Relaxed structures: Fm-3m CaSe(100) on Amm2 La4O4Se3(100)

3 cells of CaSe(100) on 2 of La4O4Se3(100), with [011] along [010]; the film is strained by +4.8% and −2.2% in the plane and −0.4% along its normal. The learned potential PET-MAD placed the film on the substrate, for up to three pairs of terminations. DFT then relaxed up to 6 Å on each side of the interface, with the rest of the substrate held and the rest of the film rigid, and the same atoms of each slab alone.

The interface (21 Ca, 24 La, 24 O and 39 Se atoms), relaxed in r2SCAN+rVV10:
108
Lattice="4.092 0 0 0 13.1573 0 0 0 60.48" pbc="T T F"
Se 0.004 4.23 7.489
O 4.091 7.724 7.723
La 2.042 6.56 7.774
La 2.044 2.468 9.389
O 0.001 1.398 9.584
O 2.045 7.853 9.703
La 4.089 9.019 9.65
Se 4.092 4.755 10.293
Se 2.048 11.379 10.398
La 4.091 0.333 11.611
O 2.045 1.597 11.677
La 2.046 6.714 11.792
O 4.09 8.06 11.767
Se 0 4.714 12.925
Se 2.046 11.293 12.925
O 0 1.182 13.869
La 2.046 2.442 13.93
O 2.046 7.76 13.869
La 0 9.021 13.93
La 0 0 15.949
O 2.046 1.143 15.949
Se 0 4.079 15.949
La 2.046 6.578 15.949
O 0 7.721 15.949
Se 2.046 10.658 15.949
O 0 1.182 18.029
La 2.046 2.442 17.968
O 2.046 7.76 18.029
La 0 9.021 17.968
Se 0 4.714 18.973
Se 2.046 11.293 18.973
La 0 0.24 20.216
O 2.046 1.531 20.216
La 2.046 6.819 20.216
O 0 8.11 20.216
Se 0 4.714 21.46
Se 2.046 11.293 21.46
O 0 1.182 22.403
O 2.046 7.76 22.403
La 2.046 2.442 22.464
La 0 9.021 22.464
La 0 0 24.483
O 2.046 1.143 24.483
Se 0 4.079 24.483
La 2.046 6.578 24.483
O 0 7.721 24.483
Se 2.046 10.658 24.483
La 2.046 2.442 26.503
La 0 9.021 26.503
O 0 1.182 26.564
O 2.046 7.76 26.564
Se 2.046 11.336 27.442
Se 0 4.602 27.632
La 0 0.203 28.674
O 2.046 1.522 28.739
O 0 8.1 28.739
La 2.046 6.821 28.785
Se 2.046 11.249 29.964
Se 0 4.754 30.115
O 0 1.269 30.817
O 2.046 7.805 30.847
La 2.046 2.399 30.953
La 0 8.838 31.057
La 0 12.874 32.595
Se 2.046 10.59 32.725
O 2.046 1.006 32.897
Se 0.001 3.777 35.08
Ca 2.047 1.603 35.188
Se 0.001 8.055 35.276
Ca 2.047 5.932 35.366
Ca 2.047 10.227 35.481
Se 0.001 12.542 35.511
Se 2.047 1.571 38.248
Ca 0.001 3.708 38.207
Se 2.047 5.895 38.259
Ca 0.001 8.091 38.258
Se 2.047 10.296 38.333
Ca 0.001 12.543 38.334
Ca 2.047 1.535 41.217
Se 0.001 3.728 41.217
Ca 2.047 5.921 41.217
Se 0.001 8.114 41.217
Ca 2.047 10.307 41.217
Se 0.001 12.5 41.217
Se 2.047 1.535 44.167
Ca 0.001 3.728 44.167
Se 2.047 5.921 44.167
Ca 0.001 8.114 44.167
Se 2.047 10.307 44.167
Ca 0.001 12.5 44.167
Ca 2.047 1.535 47.117
Se 0.001 3.728 47.117
Ca 2.047 5.921 47.117
Se 0.001 8.114 47.117
Ca 2.047 10.307 47.117
Se 0.001 12.5 47.117
Se 2.046 1.535 50.037
Se 2.046 5.92 50.037
Se 2.046 10.306 50.037
Ca 0.003 3.729 50.082
Ca 0.003 8.114 50.082
Ca 0.003 12.5 50.082
Ca 2.049 1.534 52.918
Ca 2.049 5.92 52.918
Ca 2.049 10.305 52.918
Se 0.002 3.727 53.031
Se 0.002 8.113 53.031
Se 0.002 12.499 53.031

The strained slab of Fm-3m CaSe(100) alone (21 Ca and 21 Se atoms), relaxed in r2SCAN+rVV10:
42
Lattice="4.092 0 0 0 13.1573 0 0 0 32" pbc="T T F"
Se 0.002 3.721 7.137
Se 0.002 8.106 7.136
Se 0.002 12.492 7.136
Ca 2.05 1.528 7.249
Ca 2.049 5.914 7.25
Ca 2.05 10.299 7.25
Se 2.046 1.531 10.128
Ca 0.003 3.722 10.085
Se 2.046 5.915 10.128
Ca 0.002 8.108 10.085
Se 2.046 10.301 10.128
Ca 0.002 12.494 10.084
Ca 2.049 1.53 13.05
Se 0.003 3.723 13.05
Ca 2.049 5.916 13.05
Se 0.003 8.109 13.05
Ca 2.049 10.302 13.05
Se 0.003 12.495 13.05
Se 2.049 1.53 16
Ca 0.003 3.723 16
Se 2.049 5.916 16
Ca 0.003 8.109 16
Se 2.049 10.302 16
Ca 0.003 12.495 16
Ca 2.049 1.53 18.95
Se 0.003 3.723 18.95
Ca 2.049 5.916 18.95
Se 0.003 8.109 18.95
Ca 2.049 10.302 18.95
Se 0.003 12.495 18.95
Se 2.047 1.53 21.871
Ca 0.005 3.724 21.916
Se 2.047 5.915 21.871
Ca 0.005 8.109 21.916
Se 2.047 10.301 21.871
Ca 0.005 12.495 21.916
Ca 2.051 1.529 24.752
Ca 2.051 5.915 24.752
Ca 2.051 10.3 24.752
Se 0.004 3.722 24.864
Se 0.004 8.108 24.864
Se 0.004 12.494 24.864
